Relaxed structures: P21/m Nb2Se3(10-1) on I-42d CdSiAs2(110)

4 cells of Nb2Se3(10-1) on 3 of CdSiAs2(110), with [010] along [1-11]; the film is strained by +3.4% and −4.0% in the plane and +0.3% along its normal. The learned potential PET-MAD placed the film on the substrate, for up to three pairs of terminations. DFT then relaxed up to 6 Å on each side of the interface, with the rest of the substrate held and the rest of the film rigid, and the same atoms of each slab alone.

The interface (66 As, 33 Cd, 32 Nb, 48 Se and 33 Si atoms), relaxed in r2SCAN+rVV10:
212
Lattice="6.8707 0 0 1.4576 19.8885 0 0 0 48" pbc="T T F"
As 2.677 6.015 7.312
As 7.743 12.645 7.312
As 5.939 19.274 7.312
As 6.681 2.437 7.807
As 4.877 9.067 7.807
As 3.073 15.696 7.807
Cd 2.218 3.59 8.207
Cd 7.284 10.22 8.207
Cd 5.48 16.849 8.207
Si 6.366 0.138 8.263
Si 4.561 6.768 8.263
Si 2.757 13.397 8.263
As 6.077 5.722 9.693
As 4.272 12.351 9.693
As 2.468 18.981 9.693
Cd 1.731 6.607 9.781
Cd 6.798 13.236 9.781
Cd 4.993 19.866 9.781
Si 5.933 3.349 9.851
Si 4.129 9.979 9.851
Si 2.325 16.608 9.851
As 3.702 2.596 10.111
As 1.897 9.225 10.111
As 6.964 15.855 10.111
As 0.249 2.643 11.8
As 5.315 9.272 11.8
As 3.511 15.902 11.8
Cd 0.019 0.017 11.986
Si 2.505 3.314 11.997
Cd 5.085 6.646 11.986
Si 7.571 9.943 11.997
Cd 3.28 13.276 11.986
Si 5.767 16.573 11.997
As 2.62 5.673 12.128
As 7.686 12.302 12.128
As 5.882 18.932 12.128
As 3.515 2.352 13.892
As 1.711 8.982 13.892
As 6.777 15.611 13.892
Si 3.435 0 14.061
Cd 5.968 3.315 14.061
Si 1.631 6.63 14.061
Cd 4.164 9.944 14.061
Si 6.697 13.259 14.061
Cd 2.36 16.574 14.061
As 6.253 5.935 14.229
As 4.449 12.564 14.229
As 2.644 19.194 14.229
As 2.818 5.935 15.978
As 1.013 12.564 15.978
As 6.08 19.194 15.978
Si 0 0 16.147
Cd 2.533 3.315 16.147
Si 5.066 6.63 16.147
Cd 0.729 9.944 16.147
Si 3.262 13.259 16.147
Cd 5.795 16.574 16.147
As 6.95 2.352 16.315
As 5.146 8.982 16.315
As 3.342 15.611 16.315
As 6.048 5.667 18.064
As 4.244 12.296 18.064
As 2.44 18.926 18.064
Cd 3.435 0 18.233
Si 5.968 3.315 18.233
Cd 1.631 6.63 18.233
Si 4.164 9.944 18.233
Cd 6.697 13.259 18.233
Si 2.36 16.574 18.233
As 3.72 2.62 18.401
As 1.916 9.249 18.401
As 6.982 15.879 18.401
As 0.285 2.62 20.15
As 5.351 9.249 20.15
As 3.546 15.879 20.15
Cd 0 0 20.319
Si 2.533 3.315 20.319
Cd 5.066 6.63 20.319
Si 0.729 9.944 20.319
Cd 3.262 13.259 20.319
Si 5.795 16.574 20.319
As 2.613 5.667 20.487
As 7.679 12.296 20.487
As 5.875 18.926 20.487
As 3.515 2.352 22.236
As 1.711 8.982 22.236
As 6.777 15.611 22.236
Si 3.435 0 22.404
Cd 5.968 3.315 22.404
Si 1.631 6.63 22.404
Cd 4.164 9.944 22.404
Si 6.697 13.259 22.404
Cd 2.36 16.574 22.404
As 6.253 5.935 22.573
As 4.449 12.564 22.573
As 2.644 19.194 22.573
As 6.122 19.166 24.25
As 2.783 5.928 24.345
As 1.011 12.562 24.347
Si 3.262 13.286 24.448
Si 6.875 0.081 24.452
Si 5.053 6.604 24.524
Cd 7.588 9.92 24.488
Cd 5.806 16.545 24.473
Cd 2.584 3.283 24.566
As 3.35 15.634 24.613
As 5.135 8.966 24.655
As 6.949 2.432 24.758
As 4.302 12.307 26.308
As 2.441 18.974 26.317
Cd 3.458 0.007 26.431
As 5.909 5.681 26.542
Si 2.358 16.636 26.496
Cd 1.48 6.582 26.571
Si 4.169 9.968 26.561
Cd 6.769 13.173 26.714
As 7.017 15.824 26.709
Si 6.024 3.286 26.811
As 1.925 9.222 26.779
As 3.766 2.579 26.858
Si 5.555 17.073 27.982
Si 7.392 10.41 28.175
Cd 3.088 13.567 28.229
Cd 6.594 0.122 28.363
As 3.465 16.169 28.494
As 5.245 9.564 28.6
As 2.585 5.477 28.707
As 0.344 2.633 28.831
Cd 4.863 6.868 28.756
As 5.653 19.121 28.843
Si 2.757 3.131 28.959
As 7.771 12.438 29.118
Se 5.191 5.023 31.136
Se 1.765 5.087 31.133
Se 7.203 8.145 31.13
Se 7.93 17.983 31.119
Se 5.826 14.831 31.233
Se 3.772 8.127 31.345
Se 2.429 14.79 31.292
Se 4.491 18.023 31.443
Se 1.597 1.102 31.541
Se 5.044 1.162 31.512
Se 2.331 11.072 31.744
Se 5.724 11.087 31.712
Nb 3.327 3.023 31.774
Nb 6.798 3.02 31.795
Nb 7.472 12.925 32.022
Nb 4.061 12.945 32.131
Nb 7.07 6.27 32.839
Nb 3.472 6.159 32.88
Nb 4.171 16.051 32.919
Nb 7.746 16.171 32.873
Nb 2.593 18.673 33.025
Nb 1.936 8.703 33.061
Nb 5.655 8.798 33.08
Nb 6.42 18.769 33.059
Nb 1.555 2.009 33.958
Nb 5.027 2.008 33.966
Se 6.752 3.886 34.247
Nb 2.287 11.954 34.189
Nb 5.737 11.954 34.181
Se 3.31 3.841 34.269
Se 7.467 13.849 34.419
Se 4.026 13.821 34.499
Se 5.305 6.817 34.607
Se 5.994 16.809 34.62
Se 1.851 6.795 34.713
Se 2.535 16.781 34.709
Se 3.21 0.085 34.767
Se 6.642 0.089 34.845
Se 3.933 9.968 34.85
Se 7.366 9.972 34.879
Se 1.581 2.164 37.082
Se 5.016 2.164 37.082
Se 2.31 12.108 37.082
Se 5.745 12.108 37.082
Se 3.695 5.281 37.264
Se 7.13 5.281 37.264
Se 4.424 15.225 37.264
Se 7.859 15.225 37.264
Se 2.199 8.209 37.463
Se 5.634 8.209 37.463
Se 2.928 18.153 37.463
Se 6.363 18.153 37.463
Nb 3.206 0.164 37.745
Nb 6.642 0.164 37.745
Nb 3.935 10.108 37.745
Nb 7.371 10.108 37.745
Nb 3.434 3.383 38.918
Nb 6.87 3.383 38.918
Nb 4.163 13.327 38.918
Nb 7.598 13.327 38.918
Nb 1.989 5.834 39.062
Nb 5.424 5.834 39.062
Nb 2.718 15.778 39.062
Nb 6.153 15.778 39.062
Nb 2.167 9.07 39.805
Nb 5.602 9.07 39.805
Nb 2.896 19.015 39.805
Nb 6.331 19.015 39.805
Se 3.176 0.963 40.265
Se 6.611 0.963 40.265
Se 3.904 10.907 40.265
Se 7.34 10.907 40.265
Se 3.796 7.218 40.661
Se 7.232 7.218 40.661
Se 4.525 17.162 40.661
Se 7.96 17.162 40.661
Se 1.713 3.954 40.757
Se 5.148 3.954 40.757
Se 2.441 13.898 40.757
Se 5.877 13.898 40.757

The strained slab of P21/m Nb2Se3(10-1) alone (32 Nb and 48 Se atoms), relaxed in r2SCAN+rVV10:
80
Lattice="6.8707 0 0 1.4576 19.8885 0 0 0 23.04" pbc="T T F"
Se 3.749 8.077 6.703
Se 7.913 18.022 6.703
Se 1.716 4.882 6.802
Se 5.142 4.855 6.763
Se 2.436 14.8 6.764
Se 5.88 14.827 6.802
Se 7.2 8.1 6.891
Se 4.493 18.044 6.891
Se 5.052 1.204 7.232
Se 2.345 11.149 7.232
Se 1.591 1.155 7.264
Se 5.755 11.099 7.263
Nb 3.323 3.016 7.696
Nb 6.81 3.046 7.691
Nb 4.103 12.991 7.691
Nb 7.487 12.96 7.696
Nb 6.855 6.137 8.443
Nb 3.636 6.221 8.438
Nb 4.149 16.081 8.443
Nb 7.799 16.166 8.438
Nb 5.362 8.683 8.594
Nb 2.231 8.826 8.628
Nb 2.656 18.628 8.594
Nb 6.395 18.77 8.628
Nb 1.591 2.022 9.751
Nb 5.004 1.992 9.752
Nb 2.297 11.937 9.752
Nb 5.755 11.966 9.751
Se 3.323 3.903 10.056
Se 6.744 3.881 10.072
Se 1.838 6.838 10.14
Se 4.037 13.825 10.072
Se 7.487 13.847 10.056
Se 6.002 16.782 10.14
Se 5.264 6.811 10.289
Se 2.557 16.754 10.288
Se 3.215 0.031 10.411
Se 6.655 0.021 10.443
Se 3.948 9.965 10.443
Se 7.38 9.975 10.411
Se 1.6 2.143 12.689
Se 5.035 2.143 12.689
Se 2.329 12.087 12.689
Se 5.764 12.087 12.689
Se 3.714 5.259 12.871
Se 7.149 5.259 12.871
Se 4.442 15.203 12.871
Se 7.878 15.203 12.871
Se 2.218 8.187 13.07
Se 5.653 8.187 13.07
Se 2.946 18.131 13.07
Se 6.382 18.131 13.07
Nb 3.225 0.143 13.352
Nb 6.66 0.143 13.352
Nb 3.954 10.087 13.352
Nb 7.389 10.087 13.352
Nb 3.453 3.362 14.525
Nb 6.888 3.362 14.525
Nb 4.182 13.306 14.525
Nb 7.617 13.306 14.525
Nb 2.008 5.812 14.669
Nb 5.443 5.812 14.669
Nb 2.736 15.756 14.669
Nb 6.172 15.756 14.669
Nb 2.186 9.049 15.412
Nb 5.621 9.049 15.412
Nb 2.915 18.993 15.412
Nb 6.35 18.993 15.412
Se 3.194 0.941 15.872
Se 6.63 0.941 15.872
Se 3.923 10.885 15.872
Se 7.358 10.885 15.872
Se 3.815 7.196 16.268
Se 7.25 7.196 16.268
Se 4.544 17.14 16.268
Se 7.979 17.14 16.268
Se 1.731 3.932 16.364
Se 5.167 3.932 16.364
Se 2.46 13.877 16.364
Se 5.895 13.877 16.364
